Relaxed point defects in NbPd4Pt4 (I4/mmm)

Each is one defect in a periodic cell, named by the atoms that it adds and removes. Nearby atoms may have rearranged, and its site needn't be the most stable one. Unless it was free, the lattice is the bulk crystal's, which may come from another functional.

One interstitial S atom (Nb8Pd32Pt32S), relaxed in r2SCAN with the lattice free:
73
Lattice="0 8.3658 -7.9453 -8.4268 0 -7.9453 -16.8537 16.7316 -15.8907" pbc="T T T"
Pt -23.898 23.726 -29.788
Pt -22.484 22.25 -27.852
Nb -21.067 20.849 -25.832
Nb -25.161 16.73 -23.771
Pd -22.477 16.73 -23.832
Pd -19.641 16.73 -23.818
Pt -22.436 19.545 -23.85
Pt -19.701 19.544 -23.839
Pd -16.87 19.504 -23.849
Pd -21.09 15.291 -21.878
Pt -18.198 15.349 -21.873
Pt -15.471 15.36 -21.875
Pt -18.198 18.111 -21.873
Pt -15.471 18.099 -21.875
Pd -21.09 18.168 -21.878
Pd -18.287 20.913 -21.859
Pd -15.436 20.913 -21.859
Pd -19.662 16.73 -20.069
Pt -19.73 13.889 -19.878
Pt -14.009 13.914 -19.868
Pd -16.825 13.957 -19.901
Nb -16.734 16.73 -19.946
Pd -14.05 16.73 -19.886
Pd -16.825 19.503 -19.901
Pt -14.009 19.545 -19.868
Pd -18.29 12.507 -17.886
Pd -15.426 12.552 -17.886
Nb -12.64 12.61 -17.886
Pt -18.07 15.236 -17.886
Pd -12.619 15.33 -17.886
Pt -15.417 15.373 -17.886
Pt -15.417 18.087 -17.886
Pd -12.619 18.13 -17.886
Pt -14.057 11.21 -15.865
Pt -11.303 11.205 -15.894
Pt -14.009 13.914 -15.904
Pt -11.274 13.916 -15.894
Pd -16.825 13.957 -15.871
Pd -8.443 13.956 -15.903
Nb -8.456 16.73 -15.907
Pd -11.235 8.364 -15.703
Pd -12.663 6.925 -13.895
Pt -9.772 6.983 -13.899
Pt -9.772 9.745 -13.899
Pt -7.045 9.734 -13.898
Pd -12.663 9.803 -13.895
Nb -12.64 12.547 -13.914
Pd -9.86 12.547 -13.914
Pd -7.009 12.547 -13.914
Pd -11.214 8.364 -11.954
Pt -5.63 11.21 -11.962
Pt -11.274 5.55 -11.933
Pd -8.443 5.59 -11.924
Nb -8.456 8.364 -11.92
Pd -5.698 8.364 -11.926
Pd -8.443 11.138 -11.924
Pt -11.274 11.178 -11.933
Pd -9.863 4.221 -9.941
Pd -6.999 4.176 -9.941
Pd -4.434 6.849 -9.941
Pt -9.835 7.007 -9.941
Pt -7.136 6.992 -9.941
S -2.828 8.364 -9.941
Pt -9.835 9.721 -9.941
Pt -7.136 9.736 -9.941
Pd -4.434 9.879 -9.941
Pd -5.698 8.364 -7.956
Pd -8.398 2.771 -7.926
Pt -5.63 5.518 -7.92
Pt -2.876 5.523 -7.949
Nb -4.213 4.181 -5.968
Pt -2.876 2.839 -3.988
Pt -1.216 1.492 -1.996
